Relaxed surfaces of Co2ZrGe (Fm-3m)

Miller indices refer to the conventional cell with roughly a = 6.0 Å. A slab's termination, or an adsorbate's site, needn't be the most stable one. Unless it was free, the lattice is the bulk crystal's, which may come from another functional.

A (110) slab (10 Co, 5 Ge and 5 Zr atoms, net moment 9 μB), relaxed in r2SCAN:
20
Lattice="4.2681 0 0 0 6.036 0 0 0 23.5362" pbc="T T F"
Zr 0 0 7.392
Ge 0 3.018 7.532
Co 2.134 1.628 7.609
Co 2.134 4.408 7.609
Ge 2.134 0 9.56
Co 0 1.44 9.574
Co 0 4.596 9.574
Zr 2.134 3.018 9.691
Zr 0 0 11.768
Co 2.134 1.465 11.768
Ge 0 3.018 11.768
Co 2.134 4.571 11.768
Zr 2.134 3.018 13.845
Ge 2.134 0 13.976
Co 0 1.44 13.962
Co 0 4.596 13.962
Co 2.134 1.628 15.927
Co 2.134 4.408 15.927
Ge 0 3.018 16.004
Zr 0 0 16.144

A (331) slab (32 Co, 16 Ge and 16 Zr atoms, net moment 33 μB), relaxed in r2SCAN with the first 22 atoms held:
64
Lattice="8.5362 0 0 2.134 9.3021 0 0 0 26.078" pbc="T T F"
Co 2.134 5.385 11.308
Co 6.402 5.385 11.308
Ge 4.268 3.917 11.654
Ge 8.536 3.917 11.654
Co 2.134 2.448 12
Co 6.402 2.448 12
Zr 4.268 0.979 12.347
Zr 8.536 0.979 12.347
Co 4.268 8.813 12.693
Co 8.536 8.813 12.693
Ge 2.134 7.344 13.039
Ge 6.402 7.344 13.039
Co 4.268 5.875 13.385
Co 8.536 5.875 13.385
Zr 2.134 4.406 13.731
Zr 6.402 4.406 13.731
Co 4.268 2.938 14.078
Co 8.536 2.938 14.078
Ge 2.134 1.469 14.424
Ge 6.402 1.469 14.424
Co 0 0 14.77
Co 4.268 0 14.77
Ge 4.265 2.773 7.7
Co 2.261 1.37 8.056
Co 6.271 1.401 8.067
Zr 6.416 9.161 8.131
Zr 2.121 9.192 8.15
Co 4.261 7.748 8.667
Co 8.536 7.72 8.704
Ge 2.135 6.387 8.931
Ge 6.399 6.378 8.909
Co 4.266 4.989 9.075
Co 8.535 5.12 9.297
Zr 2.095 3.474 9.496
Zr 6.439 3.483 9.496
Co 8.534 1.863 9.811
Co 4.265 1.869 9.982
Ge 2.139 0.466 10.284
Ge 6.395 0.47 10.282
Co 6.389 8.34 10.604
Co 2.145 8.359 10.575
Zr 4.268 6.84 10.986
Zr 8.535 6.872 11.023
Zr 4.268 7.847 15.092
Zr 8.537 7.815 15.055
Co 2.147 6.347 15.474
Co 6.391 6.328 15.503
Ge 4.263 4.919 15.794
Ge 8.544 4.915 15.796
Co 2.137 3.517 16.096
Co 6.404 3.522 16.267
Zr 4.307 1.912 16.582
Zr 8.499 1.902 16.582
Co 6.404 0.265 16.781
Co 2.136 0.397 17.003
Ge 6.401 8.3 17.147
Ge 2.137 8.31 17.169
Co 4.275 6.939 17.411
Co 8.536 6.968 17.374
Zr 2.12 5.526 17.947
Zr 6.415 5.496 17.928
Co 4.141 4.015 18.022
Co 8.668 3.985 18.011
Ge 2.138 2.612 18.378

A (111) slab (12 Co, 6 Ge and 6 Zr atoms, net moment 12.3 μB), relaxed in r2SCAN:
24
Lattice="4.2681 0 0 0 7.3926 0 0 0 25.4546" pbc="T T F"
Ge 0 2.448 7.725
Co 2.134 1.361 8.475
Co 0 4.774 8.513
Zr 2.134 3.75 9.231
Zr 0 7.379 9.161
Co 2.134 6.212 10.078
Co 0 2.445 10.203
Ge 2.134 1.232 10.975
Ge 0 4.937 10.999
Co 0 7.387 11.793
Co 2.134 3.697 11.854
Zr 0 2.464 12.727
Zr 2.134 6.16 12.727
Co 2.134 1.231 13.601
Co 0 4.934 13.662
Ge 2.134 3.697 14.479
Ge 0 7.384 14.456
Co 0 2.483 15.252
Co 2.134 6.108 15.377
Zr 2.134 1.179 16.223
Zr 0 4.942 16.294
Co 0 0.154 16.942
Co 2.134 3.567 16.98
Ge 0 2.48 17.73

A (210) slab (32 Co, 16 Ge and 16 Zr atoms, net moment 36 μB), relaxed in r2SCAN with the first 20 atoms held:
64
Lattice="6.036 0 0 0 13.4969 0 0 0 25.7975" pbc="T T F"
Co 1.509 3.374 11.549
Co 4.527 3.374 11.549
Co 1.509 10.123 11.549
Co 4.527 10.123 11.549
Zr 0 1.35 12.224
Ge 3.018 1.35 12.224
Ge 0 8.098 12.224
Zr 3.018 8.098 12.224
Co 1.509 6.074 12.899
Co 4.527 6.074 12.899
Co 1.509 12.822 12.899
Co 4.527 12.822 12.899
Ge 0 4.049 13.574
Zr 3.018 4.049 13.574
Zr 0 10.798 13.574
Ge 3.018 10.798 13.574
Co 1.509 2.025 14.248
Co 4.527 2.025 14.248
Co 1.509 8.773 14.248
Co 4.527 8.773 14.248
Co 1.571 2.01 7.644
Co 4.465 2.01 7.644
Zr 0 13.467 8.123
Ge 3.018 0.085 8.247
Zr 3.018 6.86 8.203
Ge 0 6.687 8.303
Co 1.504 4.755 8.834
Co 4.532 4.755 8.834
Co 1.688 11.493 8.881
Co 4.348 11.493 8.881
Ge 0 2.733 9.432
Zr 0 9.434 9.392
Zr 3.018 2.723 9.553
Ge 3.018 9.456 9.57
Co 1.429 0.648 10.16
Co 4.607 0.648 10.16
Co 1.544 7.421 10.173
Co 4.492 7.421 10.173
Ge 0 12.109 10.819
Zr 0 5.374 10.893
Ge 3.018 5.388 10.867
Zr 3.018 12.181 10.907
Ge 0 0.011 14.931
Zr 3.018 0.025 14.904
Zr 0 6.715 14.891
Ge 3.018 6.786 14.978
Co 1.589 4.751 15.638
Co 4.447 4.751 15.638
Co 1.474 11.474 15.625
Co 4.562 11.474 15.625
Zr 0 2.676 16.245
Ge 0 9.44 16.228
Ge 3.018 2.666 16.365
Zr 3.018 9.461 16.405
Co 1.33 7.402 16.917
Co 4.706 7.402 16.917
Co 1.514 0.644 16.963
Co 4.522 0.644 16.963
Ge 3.018 12.209 17.495
Ge 0 5.314 17.55
Zr 0 12.035 17.594
Zr 3.018 5.428 17.674
Co 1.447 3.388 18.153
Co 4.589 3.388 18.153
